Relaxed point defects in InSb (F-43m)

Each is one defect in a periodic cell, named by the atoms that it adds and removes. Nearby atoms may have rearranged, and its site needn't be the most stable one. Unless it was free, the lattice is the bulk crystal's, which may come from another functional.

Zr in place of one In atom (In26Sb27Zr, charge -3), relaxed in HSE06:
54
Lattice="9.8343 0 -9.8343 0 9.8343 -9.8343 9.8343 9.8343 0" pbc="T T T"
Sb 18.363 17.987 -18.383
Sb 14.773 14.838 -17.985
Sb 11.625 11.623 -17.874
In 16.593 19.367 -16.627
In 16.368 13.118 -16.39
In 9.876 13.189 -16.285
In 13.213 16.508 -16.291
Sb 8.166 11.42 -14.867
Sb 11.453 8.159 -14.777
Sb 14.738 11.47 -14.761
Sb 17.988 14.803 -14.761
Sb 11.535 14.847 -14.71
Sb 14.772 18.291 -14.721
In 9.82 9.862 -13.155
In 6.501 12.959 -13.162
In 19.64 13.151 -13.157
In 16.314 16.472 -13.191
In 16.386 9.858 -13.129
In 13.129 13.127 -13.122
In 9.818 16.374 -13.045
In 12.83 19.354 -12.916
Sb 11.474 4.92 -11.463
Sb 8.182 8.212 -11.49
Sb 14.778 8.194 -11.468
Sb 4.784 11.403 -11.522
Sb 11.482 11.466 -11.488
Sb 18.023 11.489 -11.519
Sb 8.126 14.645 -11.542
Sb 14.764 14.804 -11.497
Sb 11.07 18.017 -11.115
In 6.499 9.855 -9.861
In 16.37 13.125 -9.875
In 6.615 16.363 -9.853
In 13.014 16.365 -9.877
In 9.847 6.598 -9.82
In 13.154 9.87 -9.818
In 9.815 13.106 -9.847
In 3.372 13.171 -9.811
Zr 9.896 0.345 -9.733
Sb 8.212 4.911 -8.197
Sb 4.882 8.151 -8.227
Sb 11.5 8.228 -8.164
Sb 14.857 11.441 -8.17
Sb 8.168 11.455 -8.198
Sb 11.509 14.661 -8.166
In 6.556 6.551 -6.565
In 9.823 16.351 -6.633
In 3.298 9.79 -6.543
In 9.836 9.868 -6.517
In 13.132 12.992 -6.537
Sb 4.91 4.881 -4.927
Sb 8.195 8.181 -4.898
Sb 11.489 11.444 -4.824
In 3.286 6.558 -3.275

Zr in place of one In atom (In26Sb27Zr, charge +1), relaxed in r2SCAN+rVV10:
54
Lattice="9.7818 0 -9.7818 0 9.7818 -9.7818 9.7818 9.7818 0" pbc="T T T"
Sb 11.347 11.386 -18.007
Sb 14.657 14.658 -17.924
Sb 17.876 17.901 -17.87
In 13.046 9.809 -16.298
Sb 11.419 8.168 -14.668
Sb 8.159 11.415 -14.653
Sb 14.673 11.454 -14.674
Sb 11.428 14.654 -14.695
Sb 17.923 14.662 -14.653
Sb 14.672 17.932 -14.671
In 6.526 6.534 -13.032
In 9.783 9.776 -13.031
In 16.3 9.806 -13.047
In 13.03 13.044 -13.023
Sb 11.481 17.9 -11.461
Sb 11.414 4.912 -11.414
Sb 8.153 8.153 -11.408
Sb 14.672 8.166 -11.416
Sb 4.914 11.418 -11.404
Sb 11.407 11.408 -11.409
Sb 17.98 11.415 -11.355
Sb 8.167 14.672 -11.404
Sb 14.685 14.663 -11.418
In 9.78 6.529 -9.781
In 6.531 9.777 -9.778
In 13.03 9.775 -9.785
In 9.782 13.029 -9.78
Zr 9.764 19.424 -9.799
In 6.506 3.279 -9.744
In 3.299 6.499 -9.746
Sb 11.407 8.15 -8.156
Sb 8.156 11.406 -8.154
Sb 14.646 11.413 -8.158
Sb 11.399 14.67 -8.158
Sb 8.148 4.91 -8.148
Sb 4.898 8.168 -8.14
In 6.487 0.058 -6.487
In 3.256 3.28 -6.52
In 9.755 3.269 -6.52
In 0.023 6.499 -6.477
In 6.516 6.53 -6.506
In 13.041 6.535 -6.528
In 9.78 9.773 -6.53
In 6.541 13.046 -6.535
Sb 4.891 4.89 -4.89
Sb 8.151 8.163 -4.889
Sb 11.402 11.413 -4.911
In 3.295 0.058 -3.29
In 0.032 3.276 -3.266
In 6.527 3.281 -3.257
In 3.273 6.531 -3.268
In 9.775 6.495 -3.298
In 3.266 3.274 -0.029
In 6.489 6.498 -0.022

Zr in place of one In atom (In26Sb27Zr, charge -1, atomic moments summing to 1.1 μB), relaxed in r2SCAN+rVV10:
54
Lattice="9.7818 0 -9.7818 0 9.7818 -9.7818 9.7818 9.7818 0" pbc="T T T"
In 13.034 13.041 -19.547
Sb 11.405 11.417 -17.936
Sb 14.656 14.666 -17.929
Sb 17.932 17.892 -17.944
In 13.051 9.821 -16.297
In 9.8 13.047 -16.308
In 16.309 13.057 -16.303
In 13.056 16.317 -16.288
In 16.324 19.532 -16.33
Sb 11.415 8.154 -14.689
Sb 8.148 11.411 -14.691
Sb 14.681 11.433 -14.665
Sb 11.42 14.667 -14.684
Sb 17.93 14.679 -14.664
Sb 14.671 17.972 -14.672
In 9.781 9.783 -13.058
In 16.29 16.321 -13.053
In 9.768 3.28 -13.036
In 13.048 6.543 -13.043
In 16.313 9.821 -13.032
In 6.514 13.025 -13.049
In 13.044 13.054 -13.034
In 9.799 16.276 -13.046
In 13.012 19.532 -13.021
Sb 11.422 4.905 -11.415
Sb 8.151 8.156 -11.413
Sb 14.69 8.154 -11.412
Sb 4.873 11.409 -11.416
Sb 11.414 11.404 -11.415
Sb 17.947 11.436 -11.401
Sb 8.143 14.654 -11.42
Sb 14.682 14.678 -11.412
Sb 11.397 17.898 -11.407
In 6.53 3.276 -9.795
In 9.787 6.527 -9.776
In 6.506 9.781 -9.783
In 13.06 9.784 -9.778
In 9.781 13.035 -9.781
In 6.514 16.275 -9.767
In 13.038 16.291 -9.797
Zr 9.774 19.525 -9.781
Sb 14.689 11.418 -8.153
Sb 8.149 4.905 -8.141
Sb 4.875 8.152 -8.149
Sb 11.416 8.161 -8.145
Sb 8.146 11.404 -8.148
Sb 11.415 14.66 -8.148
In 3.267 3.251 -6.518
In 6.522 6.543 -6.514
In 9.783 9.786 -6.501
In 9.768 16.29 -6.522
Sb 4.89 4.894 -4.891
Sb 8.152 8.154 -4.871
Sb 11.412 11.422 -4.876

Zr in place of one In atom (In26Sb27Zr, charge -3), relaxed in r2SCAN+rVV10:
54
Lattice="9.7818 0 -9.7818 0 9.7818 -9.7818 9.7818 9.7818 0" pbc="T T T"
Sb 18.292 17.896 -18.319
Sb 14.717 14.787 -17.872
Sb 11.644 11.624 -17.699
In 16.51 19.228 -16.578
In 16.275 13.031 -16.305
In 9.82 13.147 -16.168
In 13.165 16.452 -16.183
Sb 8.109 11.341 -14.825
Sb 11.375 8.1 -14.691
Sb 14.653 11.397 -14.681
Sb 17.868 14.727 -14.684
Sb 11.489 14.799 -14.609
Sb 14.697 18.256 -14.634
In 9.753 9.814 -13.091
In 16.304 9.811 -13.058
In 6.444 12.854 -13.112
In 13.049 13.045 -13.05
In 19.531 13.092 -13.091
In 16.209 16.408 -13.132
In 9.752 16.287 -12.967
In 12.722 19.221 -12.841
Sb 4.719 11.325 -11.471
Sb 8.06 14.54 -11.504
Sb 14.684 14.723 -11.453
Sb 11.41 4.893 -11.398
Sb 8.135 8.163 -11.43
Sb 14.701 8.152 -11.406
Sb 11.41 11.398 -11.422
Sb 17.952 11.405 -11.448
Sb 10.977 17.929 -11.034
In 9.792 6.565 -9.767
In 6.454 9.806 -9.821
In 13.081 9.816 -9.761
In 9.754 13.042 -9.795
In 3.382 13.131 -9.761
In 16.287 13.052 -9.838
In 6.59 16.276 -9.812
In 12.935 16.272 -9.845
Zr 9.902 0.412 -9.62
Sb 8.172 4.874 -8.161
Sb 4.861 8.085 -8.205
Sb 8.122 11.386 -8.16
Sb 11.441 8.177 -8.118
Sb 14.791 11.377 -8.129
Sb 11.453 14.572 -8.12
In 9.756 16.256 -6.602
In 6.524 6.502 -6.54
In 3.292 9.689 -6.502
In 9.786 9.811 -6.483
In 13.07 12.915 -6.499
Sb 4.883 4.858 -4.902
Sb 8.148 8.131 -4.878
Sb 11.427 11.381 -4.79
In 3.267 6.519 -3.253

Zr in place of one In atom (In26Sb27Zr, charge -2, atomic moments summing to 0.6 μB), loosely relaxed in r2SCAN+rVV10:
54
Lattice="9.7818 0 -9.7818 0 9.7818 -9.7818 9.7818 9.7818 0" pbc="T T T"
Sb 18.18 17.754 -18.166
Sb 11.523 11.544 -17.853
Sb 14.692 14.777 -17.884
In 16.49 19.289 -16.523
In 9.837 13.122 -16.225
In 13.158 16.465 -16.186
Sb 8.129 11.364 -14.805
Sb 11.411 8.152 -14.682
Sb 14.678 11.432 -14.66
Sb 17.887 14.74 -14.689
Sb 11.475 14.779 -14.644
Sb 14.696 18.245 -14.626
In 9.778 3.34 -13.099
In 9.746 9.812 -13.08
In 6.436 12.87 -13.124
In 16.214 16.414 -13.126
In 13.054 6.533 -13.035
In 13.04 13.071 -13.029
In 9.757 16.261 -12.989
In 12.758 19.265 -12.846
Sb 4.745 11.336 -11.465
Sb 17.925 11.5 -11.469
Sb 8.069 14.526 -11.512
Sb 11.419 4.914 -11.396
Sb 8.138 8.158 -11.427
Sb 14.692 8.169 -11.406
Sb 11.409 11.403 -11.426
Sb 14.669 14.743 -11.439
Sb 11.071 17.858 -11.093
In 6.551 16.23 -9.851
In 9.792 6.566 -9.765
In 6.461 9.797 -9.823
In 13.071 9.826 -9.757
In 9.755 13.035 -9.795
In 3.356 13.114 -9.766
In 16.275 13.092 -9.818
In 12.974 16.262 -9.787
Zr 9.757 0.199 -9.68
Sb 8.17 4.896 -8.151
Sb 4.865 8.123 -8.174
Sb 8.124 11.382 -8.166
Sb 11.437 8.18 -8.123
Sb 14.783 11.38 -8.132
Sb 11.469 14.536 -8.118
In 6.529 6.525 -6.533
In 3.295 9.783 -6.512
In 9.793 9.821 -6.49
In 13.096 12.915 -6.473
In 6.525 13.054 -6.542
In 9.852 16.216 -6.534
Sb 4.889 4.881 -4.899
Sb 8.163 8.139 -4.881
Sb 11.431 11.38 -4.795
In 6.541 9.803 -3.272

Zr in place of one In atom (In26Sb27Zr, atomic moments summing to 0.6 μB), relaxed in r2SCAN+rVV10:
54
Lattice="9.7818 0 -9.7818 0 9.7818 -9.7818 9.7818 9.7818 0" pbc="T T T"
In 13.025 13.026 -19.557
Sb 11.359 11.391 -17.964
Sb 14.643 14.651 -17.931
Sb 17.88 17.883 -17.896
In 13.045 9.822 -16.305
Sb 11.422 8.167 -14.676
Sb 8.152 11.413 -14.667
Sb 14.669 11.451 -14.674
Sb 11.417 14.664 -14.682
Sb 17.929 14.667 -14.663
Sb 14.674 17.935 -14.674
In 6.523 6.529 -13.038
In 13.049 6.534 -13.044
In 9.784 9.782 -13.04
In 16.296 9.823 -13.043
In 13.037 13.054 -13.024
Sb 11.422 4.902 -11.409
Sb 8.156 8.152 -11.41
Sb 14.674 8.165 -11.417
Sb 4.9 11.424 -11.411
Sb 11.41 11.412 -11.408
Sb 17.973 11.412 -11.397
Sb 8.153 14.681 -11.403
Sb 14.696 14.66 -11.409
Sb 11.472 17.894 -11.445
In 6.533 3.253 -9.784
In 3.3 6.508 -9.777
In 9.782 6.52 -9.779
In 16.262 6.499 -9.775
In 6.523 9.783 -9.784
In 13.042 9.781 -9.778
In 9.783 13.045 -9.78
Zr 9.765 19.448 -9.794
Sb 8.142 4.9 -8.15
Sb 11.407 8.153 -8.151
Sb 8.154 11.411 -8.155
Sb 14.663 11.422 -8.153
Sb 11.413 14.679 -8.157
Sb 4.895 8.166 -8.141
In 6.505 0.017 -6.513
In 3.256 3.274 -6.518
In 9.769 3.27 -6.518
In 0.014 6.508 -6.493
In 6.522 6.535 -6.511
In 13.042 6.528 -6.522
In 9.78 9.781 -6.519
In 6.53 13.053 -6.534
Sb 4.891 4.895 -4.89
Sb 8.145 8.167 -4.881
Sb 11.411 11.413 -4.895
In 3.283 0.019 -3.271
In 0.02 3.279 -3.264
In 6.531 3.277 -3.259
In 9.779 6.509 -3.281

Zr in place of one In atom (In26Sb27Zr, charge +1), relaxed in HSE06:
54
Lattice="9.7818 0 -9.7818 0 9.7818 -9.7818 9.7818 9.7818 0" pbc="T T T"
Sb 11.349 11.381 -18.006
Sb 14.659 14.659 -17.93
Sb 17.889 17.911 -17.885
In 13.043 9.802 -16.301
Sb 11.417 8.167 -14.67
Sb 8.159 11.416 -14.657
Sb 14.672 11.44 -14.674
Sb 11.419 14.657 -14.691
Sb 17.928 14.663 -14.657
Sb 14.672 17.931 -14.672
In 6.526 6.53 -13.033
In 9.784 9.778 -13.032
In 16.301 9.8 -13.046
In 13.033 13.045 -13.029
Sb 11.414 4.91 -11.413
Sb 8.153 8.153 -11.408
Sb 14.673 8.166 -11.415
Sb 4.91 11.417 -11.406
Sb 11.411 11.411 -11.411
Sb 17.981 11.407 -11.356
Sb 8.164 14.674 -11.404
Sb 14.684 14.663 -11.413
Sb 11.465 17.911 -11.448
In 9.781 6.528 -9.78
In 6.53 9.779 -9.778
In 13.033 9.777 -9.784
In 9.783 13.03 -9.78
Zr 9.765 19.441 -9.796
In 6.512 3.275 -9.744
In 3.295 6.501 -9.748
Sb 11.41 8.151 -8.153
Sb 8.153 11.411 -8.151
Sb 14.651 11.414 -8.156
Sb 11.402 14.671 -8.156
Sb 8.15 4.908 -8.147
Sb 4.896 8.167 -8.143
In 6.492 0.053 -6.491
In 3.257 3.277 -6.518
In 9.757 3.265 -6.523
In 0.023 6.502 -6.483
In 6.517 6.533 -6.508
In 13.04 6.529 -6.528
In 9.78 9.776 -6.529
In 6.535 13.046 -6.531
Sb 4.891 4.895 -4.89
Sb 8.152 8.164 -4.888
Sb 11.404 11.414 -4.906
In 3.29 0.052 -3.287
In 0.031 3.274 -3.263
In 6.527 3.279 -3.258
In 3.27 6.534 -3.266
In 9.772 6.499 -3.293
In 3.263 3.27 -0.03
In 6.491 6.5 -0.021

Zr in place of one In atom (In26Sb27Zr, charge -2, atomic moments summing to 0.6 μB), loosely relaxed in HSE06:
54
Lattice="9.7818 0 -9.7818 0 9.7818 -9.7818 9.7818 9.7818 0" pbc="T T T"
In 13.113 13.102 -19.543
Sb 18.178 17.767 -18.163
Sb 11.492 11.532 -17.868
Sb 14.684 14.755 -17.898
In 16.485 19.302 -16.512
In 9.836 13.114 -16.239
In 13.146 16.445 -16.205
Sb 8.137 11.369 -14.794
Sb 11.415 8.149 -14.693
Sb 14.683 11.43 -14.665
Sb 17.903 14.729 -14.681
Sb 11.463 14.768 -14.648
Sb 14.69 18.21 -14.633
In 9.77 3.328 -13.083
In 9.756 9.806 -13.084
In 6.448 12.882 -13.117
In 16.23 16.404 -13.12
In 13.055 6.54 -13.038
In 16.327 9.814 -13.042
In 13.043 13.068 -13.035
In 9.753 16.259 -12.99
In 12.772 19.289 -12.851
Sb 4.762 11.35 -11.455
Sb 8.077 14.539 -11.493
Sb 11.422 4.916 -11.404
Sb 8.141 8.166 -11.425
Sb 14.703 8.163 -11.408
Sb 11.413 11.401 -11.427
Sb 17.923 11.504 -11.448
Sb 14.667 14.742 -11.436
Sb 11.085 17.84 -11.105
In 9.795 6.565 -9.77
In 6.464 9.797 -9.817
In 13.077 9.819 -9.764
In 9.758 13.029 -9.792
In 16.277 13.095 -9.818
In 6.556 16.236 -9.835
In 12.979 16.264 -9.776
Zr 9.758 0.171 -9.697
Sb 8.168 4.905 -8.151
Sb 4.864 8.131 -8.163
Sb 8.123 11.388 -8.16
Sb 11.435 8.187 -8.126
Sb 14.78 11.38 -8.141
Sb 11.46 14.549 -8.119
In 6.527 6.527 -6.527
In 3.282 9.8 -6.518
In 9.79 9.82 -6.489
In 13.094 12.92 -6.482
In 6.525 13.061 -6.537
In 9.84 16.226 -6.541
Sb 4.887 4.878 -4.896
Sb 8.158 8.146 -4.875
Sb 11.425 11.39 -4.804
